Relaxed crystal structures

NaMgN (Pnma), relaxed in r2SCAN:
{"group": "Pnma", "cell": {"a": 7.249, "b": 3.78, "c": 5.609}, "sites": [["Mg", "4c", 0.1361, 0.25, -0.0678], ["Na", "4c", 0.0895, 0.25, 0.4062], ["N", "4c", 0.3518, 0.25, 0.6611]]}

NaCaN (Pnma), relaxed in r2SCAN:
{"group": "Pnma", "cell": {"a": 8.249, "b": 4.102, "c": 5.854}, "sites": [["Na", "4c", 0.1014, 0.25, 0.0342], ["Ca", "4c", 0.1419, 0.25, 0.5283], ["N", "4c", 0.3721, 0.25, 0.7922]]}

LiCaN (Pca21), relaxed in r2SCAN:
{"group": "Pca2_1", "cell": {"a": 11.055, "b": 5.435, "c": 11.314}, "sites": [["Ca", "4a", 0.1194, 0.7382, 0.015], ["Ca", "4a", 0.4089, 0.7887, 0.9978], ["Ca", "4a", 0.3314, 0.7242, 0.2511], ["Ca", "4a", 0.6169, 0.7728, 0.2456], ["Li", "4a", 0.8487, 0.6809, 0.0306], ["Li", "4a", 0.6767, 0.7893, 0.9376], ["Li", "4a", 0.8835, 0.8044, 0.2149], ["Li", "4a", 0.0571, 0.6911, 0.2794], ["N", "4a", 0.7555, 0.979, 0.1072], ["N", "4a", 0.9813, 0.5143, 0.1419], ["N", "4a", 0.7119, 0.4903, 0.3867], ["N", "4a", 0.9618, 0.9863, 0.3567]]}

LiCaN (P213), no spin, relaxed in r2SCAN:
{"group": "P2_13", "cell": {"a": 5.485}, "sites": [["Li", "4a", 0.6724, 0.6724, 0.6724], ["Ca", "4a", 0.2957, 0.2957, 0.2957], ["N", "4a", 0.0403, 0.0403, 0.0403]]}

LiCaN (P21/c), relaxed in r2SCAN:
{"group": "P2_1/c", "cell": {"a": 7.752, "b": 5.474, "c": 15.835, "beta": 88.77}, "sites": [["N", "4e", 0.1222, 0.3019, 0.7933], ["N", "4e", 0.5854, 0.2218, 0.8117], ["N", "4e", 0.3724, 0.7662, 0.9548], ["N", "4e", 0.9007, 0.7456, 0.9354], ["Ca", "4e", 0.872, 0.0551, 0.8304], ["Ca", "4e", 0.3331, 0.9662, 0.8142], ["Ca", "4e", 0.1451, 0.4827, 0.9309], ["Ca", "4e", 0.6208, 0.5342, 0.9169], ["Li", "4e", 0.3746, 0.4372, 0.7772], ["Li", "4e", 0.9371, 0.5896, 0.8091], ["Li", "4e", 0.5567, 0.0516, 0.9392], ["Li", "4e", 0.1508, 0.9625, 0.9841]]}

LiCaN (Pnma), no spin, relaxed in r2SCAN:
{"group": "Pnma", "cell": {"a": 16.781, "b": 3.689, "c": 5.467}, "sites": [["Li", "4c", 0.0279, 0.25, 0.0616], ["Ca", "4c", 0.0765, 0.25, 0.5209], ["N", "4c", 0.0492, 0.75, 0.2392], ["Li", "4c", 0.2132, 0.75, 0.5268], ["Ca", "4c", 0.1741, 0.75, 0.0063], ["N", "4c", 0.2009, 0.25, 0.7369]]}

LiCaN (Pna21), relaxed in r2SCAN:
{"group": "Pna2_1", "cell": {"a": 16.777, "b": 5.495, "c": 5.484}, "sites": [["N", "4a", 0.7614, 0.0391, 0.0277], ["N", "4a", 0.907, 0.9721, 0.528], ["N", "4a", 0.9302, 0.4635, 0.9647], ["Ca", "4a", 0.849, 0.2909, 0.2874], ["Ca", "4a", 0.8315, 0.729, 0.7947], ["Ca", "4a", 0.9871, 0.7932, 0.211], ["Li", "4a", 0.8509, 0.2006, 0.8021], ["Li", "4a", 0.7958, 0.8163, 0.3211], ["Li", "4a", 0.9803, 0.6778, 0.6774]]}
